Relaxed point defects in Li3Ga3SiTe4Se4 (P2)

Each is one defect in a periodic cell, named by the atoms that it adds and removes. Nearby atoms may have rearranged, and its site needn't be the most stable one. Unless it was free, the lattice is the bulk crystal's, which may come from another functional.

Li in place of one Si atom (Ga12Li13Se16Si3Te16, charge -2, atomic moments summing to 0.6 μB), relaxed in r2SCAN+rVV10:
60
Lattice="0.0727 10.7185 6.2518 -0.0727 10.7185 -6.2518 -11.8939 0 6.2525" pbc="T T T"
Se -1.516 9.625 -4.494
Ga -0.094 8.221 -3.11
Ga -3.029 10.92 -3.125
Se -4.542 9.627 -1.756
Te -1.673 6.896 -1.553
Te -1.477 12.368 -1.62
Te -7.774 12.156 -1.26
Se -4.487 14.672 -1.259
Ga -0.058 5.324 -0.239
Si -3.006 2.838 -0.016
Li -3.091 8.526 0.041
Li -8.973 8.593 0
Si -2.977 13.559 0.014
Ga -0.004 16.05 0.003
Li -6.024 10.646 0.057
Ga -5.927 16.042 0.238
Se -1.497 3.952 1.258
Te -10.177 12.149 1.257
Se -1.471 14.645 1.367
Te -10.491 6.841 1.519
Te -4.506 1.651 1.619
Te -4.433 6.694 1.591
Te -4.457 12.288 1.605
Se -7.195 14.725 1.618
Te -4.311 17.614 1.552
Se -1.463 9.506 1.737
Se -7.391 9.463 1.859
Li -2.955 4.939 3.125
Ga 0.027 8.102 3.058
Ga -9.008 10.833 3.094
Ga -2.951 10.824 3.126
Li -8.81 15.824 3.094
Li -2.956 15.823 3.125
Ga -5.888 18.941 3.109
Li -9.064 5.108 3.161
Ga -5.933 8.103 3.192
Se -10.433 9.476 4.528
Se -4.445 9.507 4.512
Se -10.682 4.01 4.632
Te -7.459 12.306 4.627
Te -1.475 6.695 4.658
Te -1.445 12.287 4.65
Te -7.384 17.558 4.732
Te -7.349 6.625 4.754
Se -4.437 14.643 4.885
Se -10.36 14.705 4.91
Li -2.82 8.526 6.209
Li -5.928 10.693 6.245
Ga -5.906 16.049 6.247
Li -11.854 21.355 6.198
Li -8.908 3.556 6.257
Li -8.902 8.298 6.253
Li -11.875 10.693 6.257
Si -8.903 13.555 6.252
Se -7.445 14.704 7.593
Te -10.454 6.623 7.75
Te -10.345 12.306 7.878
Se -7.37 9.478 7.975
Ga -8.796 10.834 9.41
Se -10.411 9.462 10.645

Ga in place of one Se atom (Ga13Li12Se15Si4Te16, charge +1), relaxed in r2SCAN+rVV10:
60
Lattice="0.0727 10.7185 6.2518 -0.0727 10.7185 -6.2518 -11.8939 0 6.2525" pbc="T T T"
Se -1.399 9.608 -4.541
Ga -2.915 10.899 -3.209
Se -4.424 9.592 -1.798
Te -1.484 6.773 -1.602
Te -1.345 12.36 -1.486
Se -4.427 14.657 -1.373
Ga -0.189 16.103 -0.229
Si -3.008 2.879 -0.036
Ga -0.016 5.389 0.023
Li -9.033 8.346 -0.037
Li -2.99 8.404 -0.013
Li -5.94 10.673 -0.026
Si -2.963 13.627 0.042
Se -1.526 3.981 1.317
Se -7.315 14.737 1.328
Se -1.523 14.77 1.347
Te -4.542 6.727 1.5
Te -4.414 17.564 1.518
Te -4.447 1.665 1.645
Se -7.496 9.512 1.648
Te -4.458 12.329 1.558
Se -1.476 9.544 1.732
Te -10.387 12.662 1.994
Ga -11.858 8.139 3.043
Li -8.824 15.747 2.995
Li -8.992 4.93 3.065
Li -2.991 5.123 3.07
Ga -6.003 8.195 3.058
Ga -8.849 10.817 3.146
Ga -2.955 10.878 3.1
Li -2.998 15.832 3.13
Ga -5.916 18.946 3.117
Ga -0.029 8.256 3.178
Se -10.368 9.455 4.449
Se -4.491 9.543 4.409
Te -7.445 6.706 4.621
Te -7.23 12.176 4.626
Te -1.444 12.385 4.606
Te -7.44 17.454 4.63
Te -1.653 6.91 4.652
Te -7.469 1.62 4.762
Se -4.438 14.666 4.876
Se -10.386 3.956 5.02
Ga -10.933 14.156 4.957
Si -8.89 13.296 6.094
Ga -5.817 5.413 6.171
Ga -5.972 16.008 6.204
Li -8.869 8.36 6.305
Li -2.933 8.646 6.263
Li -11.803 10.542 6.283
Li -5.833 10.604 6.342
Li -11.805 0.276 6.352
Si -8.855 2.957 6.375
Se -7.532 14.604 7.42
Te -10.425 17.327 7.685
Te -10.422 6.735 7.935
Te -10.38 12.259 7.861
Se -7.39 9.564 8.077
Ga -8.895 10.852 9.478
Se -10.429 9.574 10.836

Ga in place of one Se atom (Ga13Li12Se15Si4Te16, charge +3), relaxed in r2SCAN+rVV10:
60
Lattice="0.0727 10.7185 6.2518 -0.0727 10.7185 -6.2518 -11.8939 0 6.2525" pbc="T T T"
Se -1.439 9.544 -4.542
Ga -3.045 10.783 -3.278
Se -4.496 9.546 -1.801
Te -1.492 6.755 -1.583
Te -1.504 12.283 -1.558
Se -4.483 14.68 -1.379
Ga -5.868 5.415 -0.063
Li -8.946 8.423 -0.076
Si -2.955 2.865 -0.023
Ga -0.005 5.386 0.039
Li -2.936 8.487 -0.046
Li -5.933 10.75 -0.024
Si -3.033 13.602 -0.029
Ga -0.425 16.534 0.149
Se -1.38 14.637 1.246
Se -1.494 3.964 1.338
Se -7.409 14.709 1.292
Te -4.429 6.838 1.525
Te -4.421 17.473 1.526
Te -4.46 1.679 1.622
Te -4.461 12.408 1.619
Se -7.457 9.563 1.686
Se -1.439 9.605 1.734
Te -10.446 12.53 1.838
Li -3.068 4.997 3.004
Ga -5.973 8.227 3.077
Ga -8.921 10.828 3.098
Ga -2.934 10.917 3.121
Li -8.917 15.577 3.092
Li -2.922 15.743 3.132
Ga -5.934 18.869 3.108
Li -8.999 4.95 3.154
Ga -11.889 8.21 3.154
Se -4.507 9.618 4.442
Te -1.639 6.845 4.52
Se -10.36 9.513 4.509
Te -7.288 12.414 4.489
Te -7.44 6.733 4.604
Te -1.395 12.384 4.607
Te -7.45 17.386 4.639
Te -7.445 1.668 4.669
Se -4.387 14.67 4.898
Se -10.431 3.954 4.98
Ga -11.222 14.008 5.203
Ga -5.89 5.403 6.189
Li -2.988 8.57 6.247
Li -11.842 0.193 6.334
Si -8.909 2.91 6.306
Li -8.885 8.313 6.297
Li -11.821 10.633 6.263
Li -5.89 10.708 6.313
Si -8.487 13.279 6.428
Se -7.331 14.759 7.587
Te -10.294 12.364 7.821
Te -10.371 17.458 7.753
Te -10.376 6.695 7.942
Se -7.382 9.515 8.026
Ga -11.856 8.278 9.355
Ga -8.804 10.775 9.494
Se -10.421 9.591 10.801

Ga in place of one Se atom (Ga13Li12Se15Si4Te16, charge +5), loosely relaxed in r2SCAN+rVV10:
60
Lattice="0.0727 10.7185 6.2518 -0.0727 10.7185 -6.2518 -11.8939 0 6.2525" pbc="T T T"
Se -1.407 9.576 -4.432
Ga -0.174 14.022 -3.562
Ga -2.977 10.859 -3.175
Se -4.443 9.559 -1.786
Te -1.36 12.483 -1.66
Te -1.375 6.849 -1.463
Se -4.474 14.661 -1.395
Ga -5.776 5.444 -0.017
Li -8.917 8.489 0.029
Li -2.925 8.562 0.006
Li -5.948 10.614 -0.015
Si -2.96 13.709 -0.024
Ga -0.57 16.633 0.377
Se -1.774 4.112 1.124
Se -7.336 14.618 1.237
Te -4.307 12.233 1.45
Se -1.426 14.683 1.385
Se -7.239 4.074 1.478
Te -10.437 6.784 1.531
Te -10.435 12.262 1.523
Te -4.497 1.58 1.629
Te -4.41 6.941 1.562
Te -4.433 17.485 1.577
Se -1.28 9.489 1.733
Se -7.5 9.646 1.808
Li -9.007 4.992 3.099
Li -3.112 5.213 3.143
Ga -5.994 8.269 3.13
Ga -2.851 10.81 3.076
Ga -5.916 18.919 3.127
Ga -11.808 8.266 3.205
Li -2.875 15.842 3.209
Ga -0.077 8.111 3.294
Ga -8.929 10.864 3.282
Li -8.313 15.452 3.33
Se -4.521 9.687 4.43
Te -7.409 12.662 4.475
Te -7.403 1.525 4.649
Te -7.431 6.695 4.616
Te -1.379 12.311 4.607
Se -10.349 9.548 4.658
Te -1.853 7.017 4.818
Se -4.426 14.653 4.826
Te -7.37 17.496 4.774
Se -10.394 3.89 4.91
Li 0.024 10.556 6.129
Si -3.049 13.389 6.112
Si -8.804 2.882 6.193
Ga -11.777 5.33 6.215
Ga -5.835 5.408 6.185
Li -5.987 10.736 6.216
Li -8.81 8.262 6.303
Li -11.74 10.803 6.324
Li -3.155 8.809 6.444
Si -8.328 13.282 6.65
Te -10.279 12.503 7.891
Se -7.406 9.487 7.991
Te -10.727 5.77 8.646
Ga -8.865 10.785 9.396
Se -10.324 9.401 10.718

Ga in place of one Se atom (Ga13Li12Se15Si4Te16, charge -1), loosely relaxed in r2SCAN+rVV10:
60
Lattice="0.0727 10.7185 6.2518 -0.0727 10.7185 -6.2518 -11.8939 0 6.2525" pbc="T T T"
Se -1.506 9.531 -4.494
Ga -2.949 10.875 -3.109
Se -4.496 9.558 -1.743
Te -1.565 6.742 -1.618
Te -1.462 12.363 -1.545
Se -4.498 14.636 -1.362
Si -2.98 2.838 0.01
Ga -0.047 5.378 -0.019
Li -9.067 8.323 0.045
Li -2.972 8.433 0.01
Li -5.999 10.676 0.012
Si -3.026 13.566 0.037
Li -11.944 10.765 0.052
Se -1.489 3.957 1.342
Se -7.431 14.679 1.329
Se -1.587 14.705 1.326
Te -4.458 6.735 1.552
Te -4.551 12.345 1.62
Te -4.501 17.485 1.569
Te -4.443 1.607 1.65
Se -7.469 9.469 1.712
Te -10.435 12.395 1.737
Se -1.508 9.607 1.773
Li -8.796 16.182 2.679
Li -8.952 4.962 3.037
Li -2.948 5.074 3.145
Ga -11.886 8.144 3.09
Ga -5.96 8.172 3.103
Ga -8.869 10.837 3.14
Ga -3.017 10.9 3.138
Li -3.01 15.764 3.11
Ga -0.092 8.216 3.183
Ga -5.959 18.914 3.187
Se -4.468 9.505 4.481
Se -10.458 9.559 4.455
Ga -10.057 14.972 4.493
Te -7.459 6.716 4.643
Te -1.433 12.35 4.63
Te -7.478 1.589 4.698
Te -1.547 6.779 4.718
Te -7.297 12.107 4.733
Te -7.452 17.408 4.722
Se -4.404 14.659 4.939
Se -10.397 3.977 4.964
Ga -11.853 15.814 6.018
Ga -5.899 5.339 6.201
Li -8.843 8.554 6.164
Si -8.852 13.557 6.15
Si -8.919 2.871 6.305
Li -2.928 8.47 6.268
Li -11.85 10.69 6.308
Ga -5.922 15.997 6.301
Li -5.844 10.568 6.372
Se -7.314 14.545 7.602
Te -10.503 6.977 7.68
Te -10.364 12.377 7.848
Te -10.457 17.335 7.789
Se -7.402 9.514 8.101
Ga -8.96 10.862 9.414
Se -10.416 9.503 10.798

Ga in place of one Se atom (Ga13Li12Se15Si4Te16, charge -3), relaxed in r2SCAN+rVV10:
60
Lattice="0.0727 10.7185 6.2518 -0.0727 10.7185 -6.2518 -11.8939 0 6.2525" pbc="T T T"
Se -1.597 9.547 -4.562
Ga -0.159 8.159 -3.171
Ga -3.134 10.794 -3.132
Se -4.49 9.456 -1.693
Te -1.543 12.314 -1.678
Te -1.445 6.632 -1.595
Se -4.491 14.681 -1.361
Li -2.847 8.355 -0.098
Li -6.014 10.696 -0.073
Si -3 13.553 -0.069
Ga -5.969 5.326 0.039
Li -9.029 8.468 -0.038
Ga -5.939 16.097 0.04
Li -0.163 0.291 0.167
Ga -0.01 5.652 0.706
Se -1.79 3.606 1.327
Se -1.53 14.685 1.253
Se -7.408 14.738 1.422
Te -4.339 6.702 1.527
Te -10.455 6.74 1.571
Te -4.457 12.284 1.551
Te -4.422 17.432 1.623
Se -7.449 9.526 1.75
Se -1.314 9.475 1.728
Te -10.436 12.487 1.687
Ga -5.908 8.107 3.031
Ga -2.886 10.78 3.017
Ga -6.085 19.074 3.027
Li -9.171 4.755 3.091
Li -2.9 4.954 3.1
Ga -8.968 10.895 3.093
Li -2.949 15.696 3.185
Li -8.836 15.945 3.183
Se -4.397 9.431 4.387
Se -10.559 9.607 4.393
Te -7.376 6.545 4.488
Te -1.246 6.72 4.49
Te -7.444 12.33 4.642
Te -1.567 12.348 4.599
Te -7.447 1.727 4.717
Te -7.34 17.503 4.798
Se -4.554 14.59 4.902
Se -10.33 14.696 4.899
Se -10.405 4.211 5.216
Li -8.824 8.452 5.673
Li -6.074 10.396 5.993
Li -2.87 8.265 6.171
Ga -11.86 16.057 6.212
Si -8.883 3 6.306
Li -11.806 10.857 6.328
Si -3.191 13.357 6.26
Si -8.907 13.565 6.299
Se -7.388 14.645 7.617
Ga -7.674 9.434 7.807
Te -4.683 11.984 7.779
Te -9.609 7.453 8.041
Te -10.432 12.593 8.017
Ga -8.826 10.857 9.413
Ga -11.536 8.406 9.488
Se -10.47 9.891 11.03

Ga in place of one Se atom (Ga13Li12Se15Si4Te16, charge +2, atomic moments summing to 0.6 μB), relaxed in r2SCAN+rVV10:
60
Lattice="0.0727 10.7185 6.2518 -0.0727 10.7185 -6.2518 -11.8939 0 6.2525" pbc="T T T"
Se -1.397 9.599 -4.556
Ga -2.937 10.878 -3.236
Se -4.427 9.595 -1.803
Te -1.499 6.761 -1.611
Te -1.369 12.341 -1.503
Se -4.438 14.656 -1.369
Ga -0.215 16.159 -0.114
Si -3.001 2.881 -0.042
Ga -0.026 5.395 0.024
Li -9.023 8.382 -0.049
Li -2.982 8.421 -0.027
Li -5.936 10.686 -0.033
Si -2.975 13.614 0.026
Se -1.524 3.979 1.317
Se -7.326 14.727 1.335
Se -1.488 14.711 1.348
Te -4.513 6.75 1.503
Te -4.411 17.549 1.514
Te -4.451 1.676 1.638
Te -4.462 12.344 1.571
Se -7.489 9.524 1.655
Se -1.483 9.551 1.738
Te -10.409 12.632 1.998
Li -3.034 5.065 3.038
Li -8.793 15.814 2.981
Li -8.997 4.918 3.112
Ga -11.879 8.143 3.058
Ga -6.008 8.188 3.056
Ga -8.874 10.799 3.145
Ga -2.951 10.894 3.106
Li -2.994 15.814 3.125
Ga -5.903 18.939 3.118
Ga -0.017 8.267 3.159
Se -4.495 9.552 4.42
Se -10.371 9.44 4.456
Te -7.448 6.701 4.619
Te -1.634 6.842 4.597
Te -7.239 12.204 4.601
Te -1.436 12.389 4.604
Te -7.428 17.472 4.648
Te -7.483 1.637 4.758
Ga -10.985 14.103 4.891
Se -4.439 14.662 4.87
Se -10.407 3.949 5.028
Ga -5.831 5.409 6.177
Si -8.813 13.309 6.175
Ga -5.924 16.04 6.194
Li -11.813 0.282 6.35
Li -8.861 8.353 6.298
Li -2.92 8.613 6.265
Li -11.808 10.532 6.274
Si -8.875 2.96 6.384
Li -5.83 10.605 6.376
Se -7.507 14.655 7.45
Te -10.395 17.348 7.696
Te -10.37 12.275 7.84
Te -10.422 6.747 7.919
Se -7.392 9.55 8.074
Ga -8.878 10.838 9.48
Se -10.443 9.591 10.826

Ga in place of one Se atom (Ga13Li12Se15Si4Te16, charge +4, atomic moments summing to 0.6 μB), loosely relaxed in r2SCAN+rVV10:
60
Lattice="0.0727 10.7185 6.2518 -0.0727 10.7185 -6.2518 -11.8939 0 6.2525" pbc="T T T"
Se -1.469 9.521 -4.472
Ga -3.034 10.792 -3.177
Se -4.507 9.526 -1.761
Te -1.462 6.781 -1.553
Te -1.479 12.294 -1.574
Se -4.488 14.657 -1.358
Si -2.984 2.753 -0.003
Ga -5.814 5.442 -0.006
Li -8.916 8.464 -0.003
Li -2.904 8.534 -0.015
Li -5.945 10.689 0.015
Si -2.989 13.664 0.002
Ga -0.501 16.547 0.275
Se -1.576 4.137 1.294
Se -7.429 14.652 1.297
Se -1.401 14.651 1.352
Se -7.286 4.066 1.47
Te -10.421 12.219 1.544
Te -4.414 6.923 1.554
Te -4.384 12.326 1.567
Te -4.454 17.436 1.589
Te -4.458 1.641 1.668
Se -1.355 9.597 1.748
Se -7.466 9.605 1.799
Ga -11.909 13.996 3.005
Li -9.023 4.99 3.133
Li -3.158 5.119 3.091
Ga -2.908 10.862 3.136
Ga -5.946 18.892 3.121
Ga -11.856 8.228 3.177
Ga -5.964 8.253 3.156
Ga -8.927 10.809 3.248
Li -2.907 15.741 3.154
Li -8.686 15.494 3.278
Se -4.493 9.637 4.498
Te -7.427 12.648 4.455
Te -7.425 6.701 4.627
Te -1.644 6.871 4.599
Se -10.363 9.495 4.618
Te -1.382 12.358 4.627
Te -7.42 1.593 4.67
Te -7.414 17.422 4.725
Se -10.443 3.909 4.92
Se -4.34 14.668 4.953
Si -8.862 2.911 6.213
Ga -11.786 5.435 6.218
Ga -5.883 5.378 6.22
Li -0.017 10.621 6.181
Li -3.044 8.55 6.315
Li -11.743 10.747 6.311
Li -5.927 10.772 6.256
Li -8.864 8.2 6.383
Si -8.341 13.267 6.625
Te -10.372 17.478 7.767
Te -10.271 12.463 7.871
Se -7.385 9.517 7.998
Te -10.36 6.501 8.096
Ga -11.84 8.226 9.391
Ga -8.833 10.802 9.43
Se -10.347 9.52 10.773

Ga in place of one Te atom (Ga13Li12Se16Si4Te15, charge +1), relaxed in r2SCAN+rVV10:
60
Lattice="0.0727 10.7185 6.2518 -0.0727 10.7185 -6.2518 -11.8939 0 6.2525" pbc="T T T"
Se -1.512 9.598 -4.432
Ga -0.099 8.131 -3.108
Ga -3.056 10.905 -3.069
Se -4.557 9.601 -1.696
Te -1.637 6.726 -1.573
Te -1.504 12.376 -1.602
Se -4.494 14.687 -1.309
Si -2.949 2.819 0.043
Ga -5.952 5.328 0.032
Ga -0.057 5.396 -0.013
Li -8.95 8.415 0.015
Li -3.021 8.451 0.024
Li -0.035 10.739 0.024
Si -2.995 13.587 0.016
Ga -5.937 16.111 0.031
Ga -0.017 16.075 -0.045
Li -6.022 10.756 0.09
Se -7.577 14.745 1.285
Se -1.479 14.687 1.317
Se -1.358 3.85 1.355
Te -10.479 6.763 1.545
Te -4.477 1.647 1.645
Te -4.415 6.705 1.606
Ga -9.799 12.276 1.57
Te -4.438 17.477 1.642
Te -4.502 12.42 1.656
Se -7.473 9.511 1.832
Se -1.481 9.575 1.763
Li -2.883 4.955 3.138
Li -8.898 5.129 3.074
Ga 0.007 8.222 3.121
Ga -2.974 10.908 3.128
Li -2.979 15.67 3.127
Ga -5.892 8.182 3.152
Li -8.925 15.872 3.166
Ga -5.935 18.954 3.173
Ga -9.048 10.689 3.288
Se -4.44 9.57 4.513
Se -10.516 9.392 4.62
Te -7.475 12.331 4.601
Te -1.405 12.375 4.617
Te -7.461 1.652 4.671
Te -7.399 6.762 4.709
Te -1.482 6.788 4.687
Te -7.389 17.472 4.725
Se -10.492 4.089 4.778
Se -10.4 14.676 4.868
Se -4.392 14.629 4.977
Li -0.235 10.391 5.993
Si -8.992 3.048 6.094
Si -8.922 13.58 6.239
Li -8.865 8.393 6.327
Li -2.948 8.457 6.305
Li -5.912 10.741 6.26
Se -7.415 14.659 7.574
Te -10.415 6.748 7.837
Te -10.408 12.373 7.861
Se -7.351 9.561 8.033
Ga -8.872 10.904 9.354
Se -10.323 9.527 10.739

Ga in place of one Te atom (Ga13Li12Se16Si4Te15, charge +3), relaxed in r2SCAN+rVV10:
60
Lattice="0.0727 10.7185 6.2518 -0.0727 10.7185 -6.2518 -11.8939 0 6.2525" pbc="T T T"
Se -1.451 9.614 -4.438
Ga -0.057 8.102 -3.141
Ga -3.101 10.802 -3.107
Se -4.571 9.491 -1.738
Te -1.515 6.669 -1.548
Te -1.556 12.126 -1.454
Se -4.412 14.677 -1.347
Li -8.977 8.353 -0.088
Li -2.964 8.43 -0.01
Ga -0.081 16.125 -0.01
Si -2.951 2.797 0.085
Li -5.949 10.734 0.063
Si -2.974 13.613 0.056
Se -7.443 14.705 1.241
Se -1.394 3.909 1.446
Se -1.443 14.663 1.354
Te -10.431 6.72 1.544
Te -4.458 6.749 1.544
Te -4.474 12.395 1.647
Te -4.364 17.499 1.6
Te -4.48 1.662 1.692
Se -7.533 9.515 1.723
Se -1.492 9.524 1.814
Ga -11.444 12.819 2.848
Li -9.054 4.908 3.068
Li -2.92 5.129 3.144
Ga -5.953 8.171 3.096
Li -2.961 15.675 3.144
Li -8.912 15.774 3.08
Ga -5.963 18.912 3.081
Ga -2.994 10.861 3.157
Ga -8.809 10.6 3.389
Te -7.483 12.513 4.411
Te -7.258 1.622 4.469
Se -4.548 9.568 4.493
Te -7.414 6.646 4.618
Se -10.478 9.46 4.561
Te -7.414 17.416 4.611
Te -1.478 6.858 4.711
Te -1.433 12.312 4.683
Se -10.483 14.735 4.82
Se -10.516 3.712 5.006
Se -4.354 14.631 5.007
Si -8.5 3.248 5.756
Ga -5.743 5.448 6.205
Li -8.819 8.336 6.248
Li 0.048 10.6 6.157
Li -5.929 10.884 6.185
Si -8.961 13.596 6.155
Ga -5.894 16.069 6.227
Ga -11.858 5.379 6.33
Li -2.939 8.573 6.272
Li -11.858 10.592 6.404
Se -7.464 14.671 7.48
Te -10.402 12.391 7.808
Te -10.337 6.775 7.859
Se -7.32 9.563 7.911
Ga -8.834 10.893 9.23
Ga -11.836 8.245 9.412
Se -10.262 9.602 10.702

Ga in place of one Te atom (Ga13Li12Se16Si4Te15, charge -1), loosely relaxed in r2SCAN+rVV10:
60
Lattice="0.0727 10.7185 6.2518 -0.0727 10.7185 -6.2518 -11.8939 0 6.2525" pbc="T T T"
Se -1.428 9.581 -4.394
Ga -3.006 10.868 -3.074
Ga -0.078 8.138 -2.95
Se -4.512 9.528 -1.735
Te -1.465 12.344 -1.577
Te -1.601 6.632 -1.499
Se -4.388 14.689 -1.345
Li -6.06 10.757 -0.051
Si -2.962 2.751 0.019
Li -8.919 8.329 -0.014
Li -3.015 8.374 0.043
Si -2.96 13.57 0.03
Si -9.005 13.483 0.133
Ga -0.093 16.188 0.141
Li -11.642 10.786 0.272
Se -7.362 14.73 1.252
Se -1.411 3.795 1.354
Se -1.51 14.672 1.412
Te -4.386 17.55 1.51
Te -4.479 1.564 1.617
Te -4.465 6.659 1.583
Te -4.455 12.324 1.615
Te -10.463 6.765 1.69
Se -7.484 9.556 1.702
Se -1.447 9.487 1.781
Ga -10.384 13.066 2.293
Ga -9.525 10.714 2.738
Ga -6.01 8.21 3.036
Li -8.915 4.915 3.114
Li -2.812 5.039 3.144
Ga -2.946 10.831 3.128
Li -8.837 15.629 3.119
Li -3.056 15.743 3.119
Ga -5.91 18.954 3.068
Te -7.823 12.467 4.256
Se -4.54 9.572 4.446
Te -7.38 1.747 4.561
Te -7.415 6.705 4.61
Se -10.448 9.398 4.639
Te -7.363 17.421 4.6
Te -1.38 12.195 4.724
Te -1.493 6.872 4.766
Se -4.41 14.526 4.917
Se -10.373 3.949 4.956
Se -10.509 14.897 4.992
Li -6.093 10.937 6.015
Si -9.019 13.606 6.144
Ga -5.84 5.393 6.192
Ga -5.881 16.003 6.204
Ga -11.866 5.28 6.27
Li -8.869 8.291 6.304
Li -2.917 8.679 6.27
Li -11.891 10.662 6.283
Se -7.43 14.604 7.459
Te -10.407 12.359 7.843
Te -10.386 6.674 7.917
Se -7.343 9.577 7.947
Ga -11.812 8.215 9.448
Ga -8.796 10.934 9.354
Se -10.281 9.589 10.762

Ga in place of one Te atom (Ga13Li12Se16Si4Te15, charge -3), relaxed in r2SCAN+rVV10:
60
Lattice="0.0727 10.7185 6.2518 -0.0727 10.7185 -6.2518 -11.8939 0 6.2525" pbc="T T T"
Se -1.474 9.617 -4.59
Ga -3.056 10.874 -3.227
Ga -0.156 8.17 -3.133
Se -4.49 9.51 -1.9
Te -1.576 6.635 -1.716
Te -1.441 12.339 -1.747
Se -4.426 14.666 -1.455
Li -3 8.337 -0.158
Li -5.995 10.532 -0.139
Si -2.94 13.53 -0.137
Li -0.02 10.669 -0.002
Ga -0.035 16.068 0.024
Li -0.052 0.325 0.073
Li -9.139 8.63 0.14
Se -1.638 3.96 1.207
Te -4.798 6.742 1.207
Se -7.215 14.597 1.311
Se -1.566 14.659 1.294
Te -4.323 12.111 1.418
Te -4.452 17.583 1.45
Te -10.484 6.769 1.577
Se -1.234 9.224 1.736
Te -10.42 12.517 1.72
Se -7.508 9.65 1.811
Li -3.103 5.157 2.843
Ga -5.955 8.18 2.995
Ga -2.72 10.729 2.987
Li -3.122 15.785 3.034
Li -9.014 5.015 3.182
Ga -9.041 10.878 3.219
Ga -6.163 18.81 3.154
Li -8.352 15.128 3.565
Se -4.368 9.494 4.318
Te -1.461 12.415 4.543
Te -1.384 6.684 4.576
Te -7.396 6.765 4.648
Se -10.459 9.424 4.553
Te -7.395 1.637 4.672
Te -7.528 12.353 4.746
Ga -7.856 17.933 4.683
Se -4.558 14.665 4.812
Se -10.4 14.633 5.041
Se -10.311 4.172 5.182
Ga -6.492 16.107 5.793
Li -2.824 8.445 6.134
Li -5.86 10.62 6.103
Si -3.045 13.619 6.138
Ga -5.798 5.373 6.176
Si -8.82 2.945 6.294
Li -8.875 8.279 6.492
Si -9.005 13.521 6.451
Ga -11.827 5.861 6.729
Se -7.471 14.655 7.643
Te -4.47 12.269 7.724
Se -7.371 9.739 7.943
Te -10.527 12.33 8.013
Te -9.468 6.655 8.71
Ga -8.863 10.905 9.421
Ga -11.487 8.077 9.536
Se -10.443 9.79 10.906

Ga in place of one Te atom (Ga13Li12Se16Si4Te15, charge +2, atomic moments summing to 0.6 μB), relaxed in r2SCAN+rVV10:
60
Lattice="0.0727 10.7185 6.2518 -0.0727 10.7185 -6.2518 -11.8939 0 6.2525" pbc="T T T"
Se -1.523 9.586 -4.438
Ga -0.112 8.12 -3.124
Ga -3.055 10.899 -3.073
Se -4.561 9.591 -1.709
Te -1.631 6.729 -1.562
Te -1.514 12.375 -1.605
Se -4.528 14.659 -1.311
Ga -5.941 5.332 0.026
Ga -0.075 5.41 0.025
Li -8.98 8.376 -0.001
Li -3.021 8.466 0.02
Li -0.057 10.755 0.043
Si -3.009 13.568 0.019
Ga -5.903 16.142 0.009
Ga -0.052 16.084 -0.033
Si -2.948 2.818 0.051
Li -5.971 10.717 0.113
Se -1.503 14.681 1.317
Se -7.605 14.768 1.281
Se -1.363 3.851 1.371
Ga -9.581 12.257 1.545
Te -4.477 1.647 1.65
Te -10.486 6.738 1.558
Te -4.405 6.708 1.604
Te -4.429 17.472 1.65
Te -4.52 12.42 1.669
Se -7.495 9.474 1.816
Se -1.494 9.58 1.771
Li -2.89 4.95 3.144
Li -8.906 5.098 3.064
Ga -0.012 8.23 3.131
Ga -2.979 10.913 3.135
Li -2.973 15.66 3.143
Ga -5.871 8.159 3.164
Li -8.963 15.892 3.177
Ga -5.942 18.949 3.166
Ga -8.939 10.611 3.374
Se -4.476 9.592 4.514
Te -7.475 12.41 4.549
Se -10.54 9.425 4.609
Te -1.41 12.363 4.632
Te -7.437 1.608 4.673
Te -7.417 6.754 4.702
Te -1.506 6.801 4.698
Te -7.389 17.463 4.717
Se -10.522 4.056 4.792
Se -10.429 14.697 4.874
Se -4.391 14.624 4.981
Si -8.901 3.112 5.996
Li -0.195 10.418 6.032
Si -8.949 13.611 6.237
Li -8.879 8.394 6.323
Li -2.969 8.481 6.304
Li -5.911 10.773 6.261
Se -7.413 14.652 7.564
Te -10.423 6.773 7.841
Te -10.413 12.388 7.863
Se -7.349 9.558 8.007
Ga -8.883 10.882 9.313
Se -10.315 9.533 10.735

Ga in place of one Te atom (Ga13Li12Se16Si4Te15, charge -2, atomic moments summing to 0.4 μB), relaxed in r2SCAN+rVV10:
60
Lattice="0.0727 10.7185 6.2518 -0.0727 10.7185 -6.2518 -11.8939 0 6.2525" pbc="T T T"
Se -1.496 9.568 -4.49
Ga -3.038 10.861 -3.098
Se -4.473 9.503 -1.771
Te -1.508 6.741 -1.599
Te -1.482 12.382 -1.636
Se -4.467 14.678 -1.327
Si -2.976 2.883 -0.038
Li -3.02 8.397 0.015
Li -8.927 8.505 -0.027
Li -5.9 10.675 -0.046
Si -2.959 13.586 -0.004
Ga -5.923 16.111 0.024
Se -1.442 3.939 1.314
Se -7.452 14.669 1.3
Se -1.509 14.73 1.346
Te -10.399 6.803 1.537
Te -4.432 1.647 1.603
Te -4.49 6.699 1.551
Te -10.424 12.347 1.599
Te -4.432 12.336 1.61
Te -4.545 17.535 1.638
Se -1.42 9.502 1.742
Se -7.39 9.553 1.77
Li -2.954 5.044 3.083
Li -8.891 5.057 3.099
Ga -11.909 8.203 3.118
Ga -5.86 8.189 3.115
Ga -8.883 10.888 3.139
Ga -2.893 10.861 3.125
Li -9.031 15.542 3.108
Li -3.049 15.788 3.107
Ga -6.261 18.8 3.382
Se -10.4 9.544 4.492
Se -4.415 9.575 4.508
Te -7.392 1.583 4.604
Te -1.383 12.34 4.637
Te -7.416 12.419 4.649
Ga -7.883 17.379 4.564
Te -7.388 6.761 4.675
Te -1.444 6.752 4.679
Se -10.349 3.963 4.91
Se -10.454 14.601 4.979
Se -4.381 14.726 4.961
Ga -6.188 16.308 6.014
Si -8.848 2.833 6.217
Ga -11.873 5.36 6.236
Li -11.887 10.721 6.227
Li -5.903 10.775 6.244
Li -11.87 21.423 6.242
Li -8.871 8.423 6.281
Li -2.939 8.412 6.312
Si -8.912 13.579 6.332
Ga -11.875 16.091 6.259
Se -7.406 14.65 7.605
Te -10.326 6.678 7.85
Se -7.366 9.607 7.933
Te -10.45 12.351 7.887
Ga -8.857 10.866 9.291
Ga -11.809 8.173 9.38
Se -10.343 9.561 10.72
